Relaxed surfaces of MgCd3Se4 (I-42m)

Miller indices refer to the conventional cell with roughly a = 6.0 Å, c = 12.1 Å. A slab's termination, or an adsorbate's site, needn't be the most stable one. Unless it was free, the lattice is the bulk crystal's, which may come from another functional.

A (001) slab (9 Cd, 3 Mg and 12 Se atoms), relaxed in r2SCAN+rVV10:
24
Lattice="6.0569 0 0 0 6.0569 0 0 0 32.5423" pbc="T T F"
Cd 0 3.028 8.517
Se 4.37 1.265 8.677
Se 1.687 4.792 8.677
Mg 0 0 10.202
Cd 3.028 3.028 10.195
Se 1.453 1.505 11.698
Se 4.604 4.552 11.698
Cd 3.028 0 13.2
Cd 0 3.028 13.287
Se 4.492 1.535 14.79
Se 1.565 4.522 14.79
Cd 0 0 16.271
Mg 3.028 3.028 16.271
Se 1.565 1.535 17.753
Se 4.492 4.522 17.753
Cd 3.028 0 19.342
Cd 0 3.028 19.256
Se 4.604 1.505 20.844
Se 1.453 4.552 20.844
Mg 0 0 22.341
Cd 3.028 3.028 22.347
Se 1.687 1.265 23.865
Se 4.37 4.792 23.865
Cd 0 3.028 24.026

A (102) slab (15 Cd, 5 Mg and 20 Se atoms), relaxed in r2SCAN+rVV10:
40
Lattice="6.0569 0 0 0 17.1275 0 0 0 23.0402" pbc="T T F"
Se 1.489 4.288 7.002
Se 1.499 8.618 7.05
Se 1.522 12.794 7.054
Se 1.412 17.123 7.123
Cd 2.696 2.136 7.748
Cd 2.702 6.443 7.714
Mg 2.74 10.7 7.68
Cd 2.689 14.981 7.74
Cd 0.159 4.296 9.267
Cd 0.152 8.57 9.301
Se 4.624 10.706 9.35
Cd 0.158 12.834 9.292
Mg 0.097 17.121 9.305
Se 4.705 2.113 9.391
Se 4.641 6.427 9.439
Se 4.694 15.011 9.392
Se 1.55 0.005 11.461
Cd 3.13 2.144 11.513
Se 1.631 4.337 11.507
Mg 3.153 6.422 11.52
Se 1.631 8.506 11.534
Cd 3.13 10.699 11.527
Cd 3.125 14.986 11.52
Se 1.55 12.839 11.579
Se 4.641 6.417 13.601
Se 4.705 10.731 13.649
Se 4.694 14.96 13.649
Cd 0.158 0.01 13.748
Se 4.624 2.138 13.69
Cd 0.152 4.273 13.74
Mg 0.097 12.85 13.735
Cd 0.159 8.548 13.773
Cd 2.702 6.4 15.326
Cd 2.696 10.708 15.292
Cd 2.689 14.99 15.3
Mg 2.74 2.144 15.36
Se 1.412 12.848 15.917
Se 1.522 0.049 15.986
Se 1.499 4.226 15.991
Se 1.489 8.556 16.038

A (110) slab (9 Cd, 3 Mg and 12 Se atoms), relaxed in r2SCAN+rVV10 with the first 8 atoms held:
24
Lattice="7.4159 0 0 -2.4689 6.9928 0 0 0 25.1373" pbc="T T F"
Cd 0 0 11.473
Se 0.057 2.644 11.473
Mg 2.473 3.496 11.473
Se 2.472 6.059 11.473
Cd 3.708 0 13.614
Se 3.682 2.641 13.564
Cd -1.234 3.496 13.614
Se -1.26 6.138 13.664
Se -0.09 2.627 7.001
Se 2.44 6.203 7.001
Mg 7.12 0.21 7.639
Cd 2.131 3.739 7.679
Cd -1.185 3.451 9.239
Cd 1.298 6.961 9.239
Se -1.222 6.111 9.306
Se 3.715 2.618 9.417
Se 0.038 2.548 15.729
Se 2.557 6.108 15.729
Cd 2.535 3.453 15.846
Mg -2.442 6.974 15.825
Cd 3.376 0.234 17.387
Cd 5.85 3.731 17.387
Se -1.369 6.215 18.007
Se 3.612 2.691 18.115
